Relaxed point defects in Al5Ni8Mn7 (R3m)

Each is one defect in a periodic cell, named by the atoms that it adds and removes. Nearby atoms may have rearranged, and its site needn't be the most stable one. Unless it was free, the lattice is the bulk crystal's, which may come from another functional.

One Mn vacancy (Al20Mn27Ni32, net moment 67.3 μB), relaxed in r2SCAN:
79
Lattice="8.2286 0 0 -12.3429 7.1262 0 -20.5715 11.877 16.8115" pbc="T T T"
Mn -4.114 2.375 0.834
Mn 0 2.377 0.858
Mn -10.285 5.938 0.858
Mn -6.172 5.938 0.858
Mn -8.229 4.751 1.696
Mn -4.114 4.778 1.672
Mn -14.376 8.3 1.672
Mn -10.31 8.3 1.672
Ni -6.137 3.543 2.472
Ni -2.091 3.543 2.472
Ni -8.229 7.165 2.472
Ni -12.343 7.126 2.591
Al 0 2.628 3.442
Al -10.067 5.812 3.442
Al -6.39 5.812 3.442
Al -16.457 9.502 3.371
Mn -4.114 4.803 4.211
Mn -14.355 8.288 4.211
Mn -10.331 8.288 4.211
Mn -6.23 3.597 5.078
Mn -1.999 3.597 5.078
Mn -12.343 7.126 5.122
Mn -8.229 7.059 5.078
Ni -10.315 5.955 5.95
Ni -6.142 5.955 5.95
Ni -16.457 9.502 5.867
Ni -12.343 9.468 5.95
Al -8.229 4.751 6.687
Al -14.416 8.323 6.819
Al -10.27 8.323 6.819
Al -16.457 11.859 6.819
Ni -12.343 7.126 7.603
Ni -8.229 7.108 7.578
Ni -18.53 10.698 7.578
Ni -14.384 10.698 7.578
Mn -16.457 9.502 8.408
Mn -12.343 9.507 8.434
Mn -22.624 13.062 8.434
Mn -18.519 13.062 8.434
Ni -20.571 11.877 9.244
Ni -14.394 8.311 9.276
Ni -10.291 8.311 9.276
Ni -16.457 11.884 9.276
Al -8.229 7.126 10.08
Al -18.515 10.689 10.08
Al -14.4 10.689 10.08
Al -24.686 14.252 10.096
Ni -16.457 9.502 10.911
Ni -12.343 9.504 10.935
Ni -22.626 13.063 10.935
Ni -18.517 13.063 10.935
Mn -14.403 8.315 11.758
Mn -10.283 8.315 11.758
Mn -20.571 11.877 11.751
Mn -16.457 11.874 11.758
Ni -18.513 10.689 12.579
Ni -14.401 10.689 12.579
Ni -24.686 14.252 12.582
Ni -20.571 14.254 12.579
Al -16.457 9.502 13.434
Al -12.343 9.507 13.446
Al -22.624 13.062 13.446
Al -18.519 13.062 13.446
Ni -20.571 11.877 14.233
Ni -16.457 11.875 14.232
Ni -26.744 15.441 14.232
Ni -22.627 15.441 14.232
Mn -18.517 10.691 15.077
Mn -14.397 10.691 15.077
Mn -20.571 14.249 15.077
Mn -24.686 14.252 15.07
Ni -28.8 16.628 15.947
Ni -22.631 13.066 15.955
Ni -18.511 13.066 15.955
Ni -24.686 16.624 15.955
Al -20.571 11.877 16.707
Al -16.457 11.874 16.691
Al -26.745 15.441 16.691
Al -22.626 15.441 16.691
